Relaxed point defects in GdOH (Pnma)

Each is one defect in a periodic cell, named by the atoms that it adds and removes. Nearby atoms may have rearranged, and its site needn't be the most stable one. Unless it was free, the lattice is the bulk crystal's, which may come from another functional.

One Gd vacancy (Gd23H24O24, net moment 6 μB), relaxed in r2SCAN:
71
Lattice="7.6389 -3.8219 -5.406 7.6389 -3.8219 5.406 -22.9166 0 0" pbc="T T T"
Gd -6.654 -2.86 -3.904
Gd 0.966 -2.872 -3.882
H -3.008 -4.828 -2.772
H 4.537 -4.837 -2.78
H -10.865 -4.533 -2.769
O -8.687 -2.864 -2.776
O -1.088 -2.897 -2.774
O -6.537 -4.787 -2.703
O 1.106 -4.804 -2.678
H -4.598 -2.87 -2.669
O -16.573 -2.898 -2.626
H 3.023 -2.868 -2.647
O 8.739 -4.996 -2.494
Gd -0.947 -4.81 -1.533
Gd 6.719 -4.778 -1.529
Gd -8.584 -4.732 -1.522
Gd -12.468 -4.889 -1.154
Gd -4.807 -4.827 -1.18
Gd 2.855 -4.753 -1.205
Gd -4.77 -0.98 -1.209
Gd -20.015 -0.915 -1.208
Gd -12.408 -0.907 -1.133
H -0.792 -6.698 -0.078
H -6.885 -4.678 -0.057
O -2.674 -4.731 -0.075
H -8.473 -2.843 -0.065
H -0.707 -2.792 -0.084
O -17.941 -1.015 -0.066
O -10.384 -0.957 -0.07
O -2.711 -0.952 -0.056
O -4.729 -6.705 -0.038
O 2.743 -6.681 0.045
H 6.861 -6.72 -0.045
O -10.314 -4.85 -0.035
H 0.789 -4.804 0.033
O 4.898 -4.778 -0.041
H -16.014 -2.893 -0.034
O -12.532 -2.887 -0.041
O -4.892 -2.867 0.048
H -6.86 -1 0.043
H -14.46 -0.933 -0.013
H -7.84 -7.202 0.09
O 10.349 -6.744 0.078
H 8.433 -4.799 0.133
O 2.706 -2.828 0.055
H 0.297 -0.273 0.203
Gd -2.769 -6.691 1.061
Gd 4.8 -6.692 1.192
Gd -10.478 -2.905 1.177
Gd -2.855 -2.857 1.183
Gd 4.784 -2.887 1.183
Gd 12.409 -6.722 1.261
Gd -6.671 -2.872 1.435
Gd -14.304 -2.883 1.5
Gd 0.965 -2.861 1.541
H -6.532 -5.657 2.024
H -3.218 -5.014 2.631
H 4.633 -4.815 2.642
H -10.703 -4.739 2.645
O -8.679 -2.927 2.625
O -1.146 -2.934 2.646
O -6.462 -4.929 2.658
H -12.272 -2.875 2.674
O -16.392 -2.827 2.664
O 1.106 -4.779 2.758
O 8.711 -4.775 2.806
H -4.635 -2.918 2.769
H 3.14 -2.905 2.79
Gd 6.621 -4.808 3.848
Gd -8.608 -4.871 3.87
Gd -0.954 -4.794 3.907
